Relaxed structures: Fm-3m Li2S(110) on P4mm PbTiO3(100)

2 cells of Li2S(110) on 3 of PbTiO3(100), with [1-10] along [001]; the film is strained by +3.3% and +3.2% in the plane and −1.2% along its normal. The learned potential PET-MAD placed the film on the substrate, for up to three pairs of terminations. DFT then relaxed up to 6 Å on each side of the interface, with the rest of the substrate held and the rest of the film rigid, and the same atoms of each slab alone.

The interface (36 Li, 45 O, 15 Pb, 18 S and 15 Ti atoms), relaxed in r2SCAN+rVV10:
129
Lattice="0 4.1329 0 -11.686 0 0 0 0 50.4" pbc="T T F"
O -9.741 2.581 7.561
O -5.845 2.581 7.561
O -1.95 2.581 7.561
Pb -11.676 3.959 7.573
Pb -7.781 3.959 7.573
Pb -3.886 3.959 7.573
O -9.745 0.439 9.422
O -5.849 0.439 9.422
O -1.954 0.439 9.422
Ti -9.734 2.214 9.409
Ti -5.839 2.214 9.409
Ti -1.944 2.214 9.409
O -7.793 2.579 9.441
O -3.898 2.579 9.441
O -0.002 2.579 9.441
O -9.742 2.558 11.413
O -5.847 2.558 11.413
O -1.951 2.558 11.413
Pb -11.678 4.118 11.437
Pb -7.783 4.118 11.437
Pb -3.887 4.118 11.437
O -9.738 0.443 13.347
O -5.843 0.443 13.347
O -1.948 0.443 13.347
Ti -9.738 2.231 13.347
Ti -5.843 2.231 13.347
Ti -1.948 2.231 13.347
O -7.791 2.542 13.347
O -3.895 2.542 13.347
O 0 2.542 13.347
Pb -7.791 0.016 15.294
Pb -3.895 0.016 15.294
Pb 0 0.016 15.294
O -9.738 2.542 15.294
O -5.843 2.542 15.294
O -1.948 2.542 15.294
O -9.738 0.443 17.242
O -5.843 0.443 17.242
O -1.948 0.443 17.242
Ti -9.738 2.231 17.242
Ti -5.843 2.231 17.242
Ti -1.948 2.231 17.242
O -7.791 2.542 17.242
O -3.895 2.542 17.242
O 0 2.542 17.242
Pb -7.791 0.016 19.19
Pb -3.895 0.016 19.19
Pb 0 0.016 19.19
O -9.738 2.542 19.19
O -5.843 2.542 19.19
O -1.948 2.542 19.19
O -5.843 0.442 21.084
Ti -9.765 2.234 21.146
Ti -5.837 2.209 21.081
Ti -1.927 2.235 21.148
O -0.001 2.549 21.145
O -7.799 2.554 21.13
O -3.885 2.555 21.126
O -9.738 0.459 21.154
O -1.946 0.461 21.158
Pb -7.876 0.008 23.032
O -5.834 2.493 23.009
Pb -3.806 0.01 23.073
O -9.727 2.56 23.117
O -1.963 2.563 23.123
Pb -0.006 0.017 23.27
Ti -5.843 2.243 24.818
O -7.696 2.634 24.929
O -3.994 2.633 24.959
O -9.725 0.466 25.116
O -1.926 0.47 25.102
Ti -9.737 2.244 25.098
Ti -1.951 2.244 25.109
O -11.679 2.514 25.129
O -5.853 0.498 25.288
Li -7.598 0.094 26.302
Li -4.237 0.075 26.516
Li -10.212 0.323 27.292
Li -1.439 0.32 27.278
S -9.061 2.408 27.401
S -2.582 2.405 27.413
S -5.776 0.226 28.934
Li -7.219 2.299 29.01
Li -4.371 2.294 29.064
S -11.654 0.293 29.246
Li -10.311 2.355 29.358
Li -1.302 2.354 29.353
Li -7.215 0.243 31.028
Li -4.364 0.242 31.042
S -8.677 2.322 31.121
S -2.908 2.321 31.135
Li -10.102 0.268 31.175
Li -1.486 0.267 31.182
S -11.636 0.255 33.098
S -5.793 0.255 33.098
Li -10.179 2.321 33.098
Li -7.25 2.321 33.098
Li -4.337 2.321 33.098
Li -1.407 2.321 33.098
Li -10.171 0.255 35.074
Li -7.258 0.254 35.074
Li -4.328 0.255 35.074
Li -1.415 0.254 35.074
S -8.714 2.321 35.074
S -2.871 2.321 35.074
S -11.636 0.255 37.05
S -5.793 0.255 37.05
Li -10.179 2.321 37.05
Li -7.25 2.321 37.05
Li -4.337 2.321 37.05
Li -1.407 2.321 37.05
Li -10.163 0.254 39.017
Li -7.267 0.255 39.017
Li -4.32 0.254 39.017
Li -1.424 0.255 39.017
S -8.716 2.321 38.995
S -2.873 2.321 38.995
S -11.64 0.255 41.031
S -5.797 0.255 41.031
Li -10.177 2.32 40.976
Li -7.268 2.321 40.98
Li -4.334 2.32 40.976
Li -1.425 2.321 40.98
Li -9.998 0.256 42.842
Li -7.442 0.255 42.842
Li -4.155 0.256 42.842
Li -1.599 0.255 42.842
S -8.721 2.32 42.908
S -2.878 2.32 42.908

The strained slab of Fm-3m Li2S(110) alone (36 Li and 18 S atoms), relaxed in r2SCAN+rVV10:
54
Lattice="0 4.1329 0 -11.686 0 0 0 0 28.8" pbc="T T F"
Li -9.991 0.249 6.634
Li -7.432 0.247 6.634
Li -4.15 0.249 6.63
Li -1.592 0.247 6.633
S -8.711 2.313 6.569
S -2.871 2.313 6.568
S -11.632 0.247 8.442
S -5.788 0.247 8.442
Li -10.173 2.313 8.496
Li -7.25 2.312 8.492
Li -4.327 2.311 8.496
Li -1.411 2.313 8.493
Li -10.158 0.247 10.456
Li -7.263 0.245 10.457
Li -4.316 0.247 10.456
Li -1.419 0.245 10.456
S -8.709 2.313 10.478
S -2.866 2.314 10.478
S -11.629 0.247 12.422
S -5.786 0.247 12.422
Li -10.173 2.313 12.422
Li -7.243 2.313 12.422
Li -4.33 2.313 12.422
Li -1.4 2.313 12.422
Li -10.164 0.247 14.398
Li -7.251 0.246 14.398
Li -4.321 0.247 14.398
Li -1.408 0.246 14.398
S -8.708 2.313 14.398
S -2.865 2.313 14.398
S -11.629 0.247 16.374
S -5.786 0.247 16.374
Li -10.173 2.313 16.374
Li -7.243 2.313 16.374
Li -4.33 2.313 16.374
Li -1.4 2.313 16.374
Li -10.156 0.246 18.341
Li -7.26 0.247 18.341
Li -4.314 0.246 18.341
Li -1.417 0.247 18.341
S -8.709 2.314 18.319
S -2.866 2.314 18.319
Li -10.171 2.312 20.3
Li -7.261 2.313 20.304
Li -4.328 2.312 20.3
Li -1.419 2.313 20.304
S -11.633 0.247 20.355
S -5.79 0.247 20.355
Li -9.991 0.248 22.166
Li -7.435 0.247 22.166
Li -4.148 0.248 22.166
Li -1.592 0.247 22.166
S -8.714 2.312 22.232
S -2.871 2.312 22.232

The interface (36 Li, 45 O, 15 Pb, 18 S and 15 Ti atoms), relaxed in r2SCAN+rVV10:
129
Lattice="0 4.1329 0 -11.686 0 0 0 0 50.4" pbc="T T F"
O -11.683 2.51 7.41
O -7.788 2.51 7.41
O -3.892 2.51 7.41
O -9.738 0.468 7.52
O -5.842 0.468 7.52
O -1.947 0.468 7.52
Ti -9.741 2.236 7.599
Ti -5.845 2.236 7.599
Ti -1.95 2.236 7.599
Pb -7.791 0.076 9.263
Pb -3.896 0.076 9.263
Pb 0 0.076 9.263
O -9.738 2.512 9.408
O -5.843 2.512 9.408
O -1.948 2.512 9.408
O -9.74 0.462 11.374
O -5.844 0.462 11.374
O -1.949 0.462 11.374
Ti -9.745 2.227 11.394
Ti -5.849 2.227 11.394
Ti -1.954 2.227 11.394
O -7.79 2.549 11.371
O -3.894 2.549 11.371
O 0.001 2.549 11.371
Pb -7.791 0.016 13.307
Pb -3.895 0.016 13.307
Pb 0 0.016 13.307
O -9.738 2.542 13.307
O -5.843 2.542 13.307
O -1.948 2.542 13.307
O -9.738 0.443 15.255
O -5.843 0.443 15.255
O -1.948 0.443 15.255
Ti -9.738 2.231 15.255
Ti -5.843 2.231 15.255
Ti -1.948 2.231 15.255
O -7.791 2.542 15.255
O -3.895 2.542 15.255
O 0 2.542 15.255
Pb -7.791 0.016 17.203
Pb -3.895 0.016 17.203
Pb 0 0.016 17.203
O -9.738 2.542 17.203
O -5.843 2.542 17.203
O -1.948 2.542 17.203
O -9.738 0.443 19.151
O -5.843 0.443 19.151
O -1.948 0.443 19.151
Ti -9.738 2.231 19.151
Ti -5.843 2.231 19.151
Ti -1.948 2.231 19.151
O -7.791 2.542 19.151
O -3.895 2.542 19.151
O 0 2.542 19.151
Pb -3.885 0.012 21.034
O -5.844 2.544 21.096
O -9.721 2.56 21.081
O -1.984 2.554 21.077
Pb -11.628 4.122 21.059
Pb -7.817 4.127 21.074
O -0.017 2.481 22.949
O -9.702 0.443 23.023
Ti -1.917 2.237 23.043
O -3.9 2.583 23.042
O -5.817 0.438 23.106
O -2.056 0.436 23.052
Ti -9.709 2.232 23.141
Ti -5.822 2.239 23.069
O -7.783 2.518 23.072
Pb -11.653 0.118 24.785
Pb -3.767 4.11 24.804
Pb -7.61 0.055 24.897
O -9.881 2.509 25.022
O -1.975 2.548 24.951
O -5.804 2.556 24.965
Li -5.365 2.297 26.841
Li -1.762 2.337 26.918
Li -10.55 2.336 27.038
S -0.406 0.279 27.467
S -6.586 0.262 27.563
Li -7.68 2.322 27.868
S -3.508 2.329 29.044
Li -4.901 0.258 29.226
Li -2.067 0.263 29.185
Li -10.79 0.265 29.386
S -9.381 2.333 29.382
Li -8.003 0.264 29.508
Li -4.953 2.33 31.201
Li -2.077 2.331 31.187
S -6.404 0.264 31.299
S -0.635 0.265 31.282
Li -10.892 2.332 31.313
Li -7.844 2.331 31.342
Li -10.821 0.265 33.254
Li -7.908 0.264 33.254
Li -4.978 0.265 33.254
Li -2.065 0.264 33.254
S -9.364 2.331 33.253
S -3.521 2.331 33.253
S -6.443 0.265 35.23
S -0.6 0.265 35.23
Li -10.83 2.331 35.23
Li -7.9 2.331 35.23
Li -4.987 2.331 35.23
Li -2.057 2.331 35.23
Li -10.821 0.265 37.206
Li -7.908 0.264 37.206
Li -4.978 0.265 37.206
Li -2.065 0.264 37.206
S -9.364 2.331 37.206
S -3.521 2.331 37.206
S -6.444 0.265 39.151
S -0.601 0.265 39.151
Li -10.839 2.332 39.173
Li -7.892 2.33 39.173
Li -4.996 2.332 39.173
Li -2.049 2.33 39.173
Li -10.84 0.264 41.135
Li -7.906 0.264 41.132
Li -4.997 0.264 41.135
Li -2.063 0.264 41.132
S -9.368 2.332 41.186
S -3.525 2.332 41.186
Li -11.014 2.331 42.998
Li -7.726 2.333 42.997
Li -5.171 2.331 42.998
Li -1.883 2.333 42.997
S -6.449 0.264 43.064
S -0.606 0.264 43.064
